Relaxed surfaces of PtRu2Ga4 (Amm2)

Miller indices refer to the conventional cell with roughly a = 4.4 Å, b = 4.4 Å, c = 20.1 Å. A slab's termination, or an adsorbate's site, needn't be the most stable one. Unless it was free, the lattice is the bulk crystal's, which may come from another functional.

A (100) slab (24 Ga, 6 Pt and 12 Ru atoms), relaxed in r2SCAN with the first 14 atoms held:
42
Lattice="4.3952 0 0 2.1976 10.1757 0 0 0 25.4109" pbc="T T F"
Ga 2.198 1.448 11.606
Ru 4.395 2.989 11.606
Ga 2.198 4.37 11.606
Ga 4.395 5.858 11.606
Ru 2.198 7.169 11.606
Ga 4.395 8.626 11.606
Pt 2.198 10.163 11.606
Ru 2.198 0.008 13.805
Ga 4.395 1.455 13.805
Pt 2.198 2.976 13.805
Ga 4.395 4.374 13.805
Ga 2.198 5.928 13.805
Ru 4.395 7.178 13.805
Ga 2.198 8.648 13.805
Ga 2.197 1.416 7.048
Ga 2.198 4.297 6.98
Ga 4.395 5.847 7.038
Ga 4.395 8.707 7.153
Ru 2.197 7.237 7.271
Ru 4.395 2.904 7.396
Pt 2.197 10.168 7.397
Ga 4.395 4.404 9.35
Ga 2.198 5.908 9.325
Ga 4.395 1.447 9.431
Ru 4.395 7.107 9.424
Ga 2.197 8.63 9.409
Pt 2.198 3.01 9.456
Ru 4.395 10.155 9.574
Ru 4.396 3.036 15.92
Pt 2.197 10.159 15.898
Ga 2.198 1.454 15.955
Ru 2.198 7.073 16.012
Ga 4.395 8.594 15.955
Ga 2.198 4.397 16.092
Ga 4.395 5.821 16.065
Ru 4.395 10.146 17.923
Pt 2.198 2.876 18.068
Ru 4.395 7.226 18.113
Ga 2.198 8.756 18.297
Ga 4.395 1.385 18.37
Ga 4.396 4.348 18.385
Ga 2.198 5.993 18.468

A (001) slab (16 Ga, 4 Pt and 8 Ru atoms, net moment 1.6 μB), relaxed in r2SCAN with the first 16 atoms held:
28
Lattice="4.3964 0 0 0 4.3952 0 0 0 33.2881" pbc="T T F"
Ru 2.198 0 11.536
Pt 0 2.198 11.515
Ga 0 0 12.976
Ga 2.198 2.198 12.982
Pt 2.198 0 14.504
Ru 0 2.198 14.517
Ga 0 0 15.897
Ga 2.198 2.198 15.902
Ga 0 2.198 17.386
Ga 2.198 0 17.456
Ru 0 0 18.697
Ru 2.198 2.198 18.706
Ga 2.198 0 20.176
Ga 0 2.198 20.154
Pt 0 0 21.691
Ru 2.198 2.198 21.712
Ga 0 0 7.267
Ga 2.198 2.198 7.267
Ru 2.198 0 8.505
Ru 0 2.198 8.498
Ga 0 0 9.985
Ga 2.198 2.198 9.986
Ga 2.198 0 23.156
Ga 0 2.198 23.152
Pt 2.198 2.198 24.625
Ru 0 0 24.767
Ga 2.198 0 26.047
Ga 0 2.198 26.047

A (011) slab (24 Ga, 6 Pt and 12 Ru atoms), relaxed in r2SCAN with the first 16 atoms held:
42
Lattice="4.3964 0 0 0 10.4103 0 0 0 26.9858" pbc="T T F"
Ga 0 10.386 11.184
Pt 2.198 8.893 11.506
Ga 0 7.531 11.8
Ga 2.198 6.008 12.129
Ru 0 4.795 12.391
Ga 2.198 3.349 12.703
Pt 0 1.868 13.023
Ga 2.198 0.434 13.333
Ru 0 9.344 13.657
Ga 2.198 7.99 13.949
Ga 0 6.54 14.263
Ru 2.198 5.25 14.541
Ga 0 3.834 14.847
Ru 2.198 2.311 15.176
Ga 0 0.904 15.48
Pt 2.198 9.821 15.802
Ga 0 6.509 7.299
Pt 2.198 7.648 7.441
Ga 2.198 4.968 7.627
Ru 0 3.8 8.192
Ga 2.198 2.33 8.381
Ga 2.198 9.907 8.745
Pt 0 0.963 8.902
Ru 0 8.425 9.425
Ga 2.198 7.031 9.745
Ga 0 5.625 9.88
Ru 2.198 4.384 10.25
Ga 0 2.917 10.56
Ru 2.198 1.422 11.024
Ga 0 8.444 16.167
Ga 2.198 7.003 16.481
Ru 0 5.811 16.665
Ga 2.198 4.296 16.918
Pt 0 2.82 17.166
Ga 2.198 1.216 17.755
Ru 0 10.306 17.831
Ga 2.198 8.945 18.586
Ru 2.198 6.129 18.761
Ga 0 7.498 18.779
Ru 2.198 3.256 19.143
Ga 0 4.743 19.238
Ga 0 1.954 19.615

A (001) slab (48 Ga, 12 Pt and 24 Ru atoms, net moment 2 μB), relaxed in r2SCAN with the first 48 atoms held:
84
Lattice="4.3964 0 0 0 13.1855 0 0 0 33.2881" pbc="T T F"
Ru 2.198 0 11.536
Pt 0 2.198 11.515
Ru 2.198 4.395 11.536
Pt 0 6.593 11.515
Ru 2.198 8.79 11.536
Pt 0 10.988 11.515
Ga 0 0 12.976
Ga 2.198 2.198 12.982
Ga 0 4.395 12.976
Ga 2.198 6.593 12.982
Ga 0 8.79 12.976
Ga 2.198 10.988 12.982
Pt 2.198 0 14.504
Ru 0 2.198 14.517
Pt 2.198 4.395 14.504
Ru 0 6.593 14.517
Pt 2.198 8.79 14.504
Ru 0 10.988 14.517
Ga 0 0 15.897
Ga 2.198 2.198 15.902
Ga 0 4.395 15.897
Ga 2.198 6.593 15.902
Ga 0 8.79 15.897
Ga 2.198 10.988 15.902
Ga 0 2.198 17.386
Ga 0 6.593 17.386
Ga 0 10.988 17.386
Ga 2.198 0 17.456
Ga 2.198 4.395 17.456
Ga 2.198 8.79 17.456
Ru 0 0 18.697
Ru 2.198 2.198 18.706
Ru 0 4.395 18.697
Ru 2.198 6.593 18.706
Ru 0 8.79 18.697
Ru 2.198 10.988 18.706
Ga 2.198 0 20.176
Ga 0 2.198 20.154
Ga 2.198 4.395 20.176
Ga 0 6.593 20.154
Ga 2.198 8.79 20.176
Ga 0 10.988 20.154
Pt 0 0 21.691
Ru 2.198 2.198 21.712
Pt 0 4.395 21.691
Ru 2.198 6.593 21.712
Pt 0 8.79 21.691
Ru 2.198 10.988 21.712
Ga 0 0 7.266
Ga 2.198 2.198 7.267
Ga 0 4.395 7.267
Ga 2.198 6.593 7.267
Ga 0 8.79 7.266
Ga 2.198 10.988 7.266
Ru 2.199 0 8.506
Ru 0 2.198 8.495
Ru 2.198 4.395 8.507
Ru 0 6.592 8.495
Ru 2.198 8.79 8.506
Ru 0 10.988 8.495
Ga 0 0 9.984
Ga 2.198 2.198 9.986
Ga 0 4.395 9.984
Ga 2.198 6.593 9.986
Ga 0 8.79 9.984
Ga 2.198 10.988 9.985
Ga 2.167 0.016 23.175
Ga 0.117 2.247 23.172
Ga 2.197 4.396 23.247
Ga 0.119 6.541 23.174
Ga 2.168 8.776 23.176
Ga 4.223 10.987 23.189
Pt 2.444 2.206 24.589
Pt 2.446 6.588 24.588
Pt 1.86 10.99 24.607
Ru 4.105 8.947 25.007
Ru 4.106 13.037 24.999
Ru 0.831 4.4 25.469
Ga 1.931 0.042 26.022
Ga 0.206 2.116 25.999
Ga 0.205 6.682 26.001
Ga 1.93 8.752 26.024
Ga 3.993 10.994 26.243
Ga 2.98 4.397 26.372
